Relaxed structures: Cmcm CaAg(010) on C2/m MgV2O6(001)

6 cells of CaAg(010) on 7 of MgV2O6(001), with [001] along [100]; the film is strained by +1.7% and −1.6% in the plane and +0.2% along its normal. The learned potential PET-MAD placed the film on the substrate, for up to three pairs of terminations. DFT then relaxed up to 6 Å on each side of the interface, with the rest of the substrate held and the rest of the film rigid, and the same atoms of each slab alone.

The interface (36 Ag, 36 Ca, 21 Mg, 126 O and 42 V atoms), relaxed in r2SCAN+rVV10:
261
Lattice="0 9.2424 0 -12.1408 4.6212 0 0 0 48" pbc="T T F"
O -1.733 1.05 7.279
O -10.405 5.671 7.279
O -6.937 5.671 7.279
O -3.468 5.671 7.279
O 0.001 5.671 7.279
O -8.671 10.292 7.279
O -5.202 10.292 7.279
V -12.138 5.907 7.926
V -8.669 5.907 7.926
V -5.2 5.907 7.926
V -1.731 5.907 7.926
V -10.403 10.528 7.926
V -6.934 10.528 7.926
V -3.466 10.528 7.926
O -6.933 2.837 8.404
O -3.464 2.837 8.404
O -12.136 7.458 8.404
O -8.668 7.458 8.404
O -5.199 7.458 8.404
O -1.73 7.458 8.404
O -10.402 12.08 8.404
O -12.138 4.99 9.326
O -8.669 4.99 9.326
O -5.2 4.99 9.326
O -1.731 4.99 9.326
O -10.403 9.611 9.326
O -6.934 9.611 9.326
O -3.466 9.611 9.326
Mg -6.941 3.938 10.089
Mg -3.472 3.938 10.089
Mg -0.003 3.938 10.089
Mg -8.675 8.56 10.089
Mg -5.207 8.56 10.089
Mg -1.738 8.56 10.089
Mg -10.41 13.181 10.089
O -5.202 2.803 10.793
O -1.733 2.803 10.793
O -10.405 7.424 10.793
O -6.936 7.424 10.793
O -3.468 7.424 10.793
O 0.001 7.424 10.793
O -8.671 12.045 10.793
O -10.405 4.976 11.83
O -6.936 4.976 11.83
O -3.467 4.976 11.83
O -12.139 9.597 11.83
O -8.671 9.597 11.83
O -5.202 9.597 11.83
O -1.733 9.597 11.83
V -1.733 1.974 12.237
V -10.405 6.595 12.237
V -6.936 6.595 12.237
V -3.467 6.595 12.237
V -12.139 11.216 12.237
V -8.67 11.216 12.237
V -5.202 11.216 12.237
O -3.469 2.224 12.782
O 0 2.224 12.782
O -8.672 6.846 12.782
O -5.203 6.846 12.782
O -1.734 6.846 12.782
O -10.406 11.467 12.782
O -6.938 11.467 12.782
O -8.672 3.664 13.53
O -5.203 3.664 13.53
O -1.734 3.664 13.53
O -10.406 8.285 13.53
O -6.938 8.285 13.53
O -3.469 8.285 13.53
O 0 8.285 13.53
V -6.938 3.927 14.064
V -3.469 3.927 14.064
V 0 3.927 14.064
V -8.672 8.548 14.064
V -5.203 8.548 14.064
V -1.734 8.548 14.064
V -10.406 13.169 14.064
O -1.734 0.936 14.46
O -10.406 5.557 14.46
O -6.938 5.557 14.46
O -3.469 5.557 14.46
O 0 5.557 14.46
O -8.672 10.178 14.46
O -5.203 10.178 14.46
O -6.938 3.097 15.521
O -3.469 3.097 15.521
O 0 3.097 15.521
O -8.672 7.718 15.521
O -5.203 7.718 15.521
O -1.734 7.718 15.521
O -10.406 12.339 15.521
Mg -1.734 1.963 16.195
Mg -10.406 6.584 16.195
Mg -6.938 6.584 16.195
Mg -3.469 6.584 16.195
Mg 0 6.584 16.195
Mg -8.672 11.205 16.195
Mg -5.203 11.205 16.195
O 0 0.829 16.869
O -8.672 5.45 16.869
O -5.203 5.45 16.869
O -1.734 5.45 16.869
O -10.406 10.071 16.869
O -6.938 10.071 16.869
O -3.469 10.071 16.869
O -5.203 2.989 17.93
O -1.734 2.989 17.93
O -10.406 7.611 17.93
O -6.938 7.611 17.93
O -3.469 7.611 17.93
O 0 7.611 17.93
O -8.672 12.232 17.93
V -8.672 4.62 18.326
V -5.203 4.62 18.326
V -1.734 4.62 18.326
V -10.406 9.241 18.326
V -6.938 9.241 18.326
V -3.469 9.241 18.326
V 0 9.241 18.326
O -10.406 4.883 18.86
O -6.938 4.883 18.86
O -3.469 4.883 18.86
O 0 4.883 18.86
O -8.672 9.504 18.86
O -5.203 9.504 18.86
O -1.734 9.504 18.86
O -3.469 1.701 19.608
O 0 1.701 19.608
O -8.672 6.322 19.608
O -5.203 6.322 19.608
O -1.734 6.322 19.608
O -10.406 10.943 19.608
O -6.938 10.943 19.608
V -5.192 1.979 20.126
V -1.725 1.972 20.142
V -6.947 6.593 20.142
V -3.479 6.599 20.127
V -0.005 6.606 20.11
V -8.667 11.228 20.109
V -10.406 6.596 20.153
O -8.668 3.619 20.47
O -5.195 3.603 20.511
O -1.739 3.596 20.525
O -10.407 8.225 20.517
O -6.933 8.217 20.525
O -3.477 8.223 20.512
O -0.004 8.24 20.472
O -1.724 1.148 21.61
O -10.405 5.799 21.632
O -6.948 5.77 21.611
O -3.482 5.797 21.613
O -0.015 5.861 21.625
O -5.189 10.421 21.613
O -8.656 10.483 21.625
Mg -8.627 4.485 22.243
Mg -5.177 4.629 22.236
Mg -1.74 4.718 22.226
Mg -0.046 9.109 22.243
Mg -6.931 9.341 22.225
Mg -3.495 9.252 22.236
Mg -10.407 9.369 22.213
O -12.121 8.223 22.776
O -8.694 8.227 22.774
O -6.81 3.444 22.941
O -3.344 3.536 22.913
O -1.863 8.068 22.941
O -5.322 8.162 22.912
O -10.407 12.679 22.921
O -12.094 5.417 24
O -8.714 5.413 23.999
V -11.997 7.122 24.041
V -8.814 7.119 24.036
O -5.417 5.498 24.094
O -3.25 10.12 24.099
V -3.11 2.571 24.263
O -2.023 5.503 24.32
V -5.564 7.192 24.258
O -10.411 10.119 24.287
O -6.652 10.126 24.32
V -6.634 2.62 24.392
V -2.047 7.241 24.39
V -10.415 11.866 24.386
O -0.138 7.337 24.901
O -10.404 7.51 24.854
O -7.299 7.532 24.95
O -8.537 11.955 24.904
O -4.83 2.834 25.011
O -1.37 2.91 24.961
O -3.844 7.457 25.014
Ca -8.486 9.684 25.648
Ca -0.198 5.065 25.657
Ca -4.079 5.024 25.844
Ca -4.606 9.643 25.839
Ca -8.374 4.684 26.111
Ca -0.322 9.31 26.108
Ag -2.416 2.639 27.243
Ag -6.27 7.262 27.241
Ag -6.37 2.708 27.29
Ag -10.41 7.22 27.259
Ag -2.311 7.329 27.292
Ag -10.415 11.905 27.293
Ag -2.309 4.979 28.719
Ag -10.412 9.574 28.708
Ag -6.383 9.6 28.719
Ag -10.412 4.957 28.794
Ag -6.326 4.995 28.782
Ag -2.348 9.615 28.788
Ca -4.318 2.662 29.585
Ca -0.288 2.672 29.555
Ca -0.311 7.243 29.583
Ca -8.394 7.29 29.556
Ca -4.366 7.29 29.585
Ca -8.373 11.865 29.583
Ca -10.412 4.951 32.001
Ca -6.365 4.951 32.001
Ca -2.318 4.951 32.001
Ca -10.412 9.572 32.001
Ca -6.365 9.572 32.001
Ca -2.318 9.572 32.001
Ag -4.341 2.64 32.778
Ag -0.294 2.64 32.778
Ag -8.388 7.262 32.778
Ag -4.341 7.262 32.778
Ag -0.294 7.262 32.778
Ag -8.388 11.883 32.778
Ag -0.294 0.33 34.43
Ag -8.388 4.951 34.43
Ag -4.341 4.951 34.43
Ag -0.294 4.951 34.43
Ag -8.388 9.572 34.43
Ag -4.341 9.572 34.43
Ca -6.365 2.64 35.207
Ca -2.318 2.64 35.207
Ca -10.412 7.262 35.207
Ca -6.365 7.262 35.207
Ca -2.318 7.262 35.207
Ca -10.412 11.883 35.207
Ca -0.297 0.33 37.616
Ca -8.391 4.951 37.616
Ca -4.344 4.951 37.616
Ca -0.297 4.951 37.616
Ca -8.391 9.572 37.616
Ca -4.344 9.572 37.616
Ag -6.364 2.64 38.373
Ag -2.318 2.64 38.373
Ag -10.411 7.262 38.373
Ag -6.364 7.262 38.373
Ag -2.318 7.262 38.373
Ag -10.411 11.883 38.373
Ag -10.414 4.952 40.002
Ag -6.367 4.952 40.002
Ag -2.32 4.953 40.002
Ag -10.414 9.574 40.002
Ag -6.367 9.574 40.002
Ag -2.32 9.574 40.002
Ca -4.34 2.642 40.771
Ca -0.293 2.642 40.771
Ca -8.387 7.263 40.771
Ca -4.34 7.263 40.771
Ca -0.293 7.263 40.771
Ca -8.387 11.884 40.771

The strained slab of Cmcm CaAg(010) alone (36 Ag and 36 Ca atoms), relaxed in r2SCAN+rVV10:
72
Lattice="0 9.2424 0 -12.1408 4.6212 0 0 0 28" pbc="T T F"
Ca -0.287 0.415 6.77
Ca -8.381 5.037 6.77
Ca -4.334 5.037 6.77
Ca -0.287 5.037 6.77
Ca -8.381 9.658 6.77
Ca -4.334 9.658 6.77
Ag -6.358 2.726 7.54
Ag -2.311 2.726 7.54
Ag -10.405 7.347 7.54
Ag -6.358 7.347 7.54
Ag -2.311 7.347 7.54
Ag -10.405 11.969 7.54
Ag -10.405 5.037 9.18
Ag -6.358 5.037 9.18
Ag -2.311 5.037 9.18
Ag -10.405 9.658 9.18
Ag -6.358 9.658 9.18
Ag -2.311 9.658 9.18
Ca -4.335 2.727 9.975
Ca -0.288 2.727 9.975
Ca -8.382 7.348 9.975
Ca -4.335 7.348 9.975
Ca -0.288 7.348 9.975
Ca -8.382 11.969 9.975
Ca -10.404 5.038 12.397
Ca -6.357 5.038 12.397
Ca -2.31 5.038 12.397
Ca -10.404 9.659 12.397
Ca -6.357 9.659 12.397
Ca -2.31 9.659 12.397
Ag -4.333 2.727 13.174
Ag -0.287 2.727 13.174
Ag -8.38 7.348 13.174
Ag -4.333 7.348 13.174
Ag -0.287 7.348 13.174
Ag -8.38 11.969 13.174
Ag -0.287 0.417 14.826
Ag -8.38 5.038 14.826
Ag -4.333 5.038 14.826
Ag -0.287 5.038 14.826
Ag -8.38 9.659 14.826
Ag -4.333 9.659 14.826
Ca -6.357 2.727 15.603
Ca -2.31 2.727 15.603
Ca -10.404 7.348 15.603
Ca -6.357 7.348 15.603
Ca -2.31 7.348 15.603
Ca -10.404 11.969 15.603
Ca -0.289 0.416 18.012
Ca -8.383 5.037 18.012
Ca -4.336 5.037 18.012
Ca -0.289 5.037 18.012
Ca -8.383 9.658 18.012
Ca -4.336 9.658 18.012
Ag -6.357 2.727 18.769
Ag -2.31 2.727 18.769
Ag -10.403 7.348 18.769
Ag -6.357 7.348 18.769
Ag -2.31 7.348 18.769
Ag -10.403 11.97 18.769
Ag -10.406 5.039 20.398
Ag -6.359 5.039 20.398
Ag -2.312 5.039 20.398
Ag -10.406 9.66 20.398
Ag -6.359 9.66 20.398
Ag -2.312 9.66 20.398
Ca -4.332 2.728 21.167
Ca -0.285 2.728 21.167
Ca -8.379 7.349 21.167
Ca -4.332 7.349 21.167
Ca -0.285 7.349 21.167
Ca -8.379 11.97 21.167
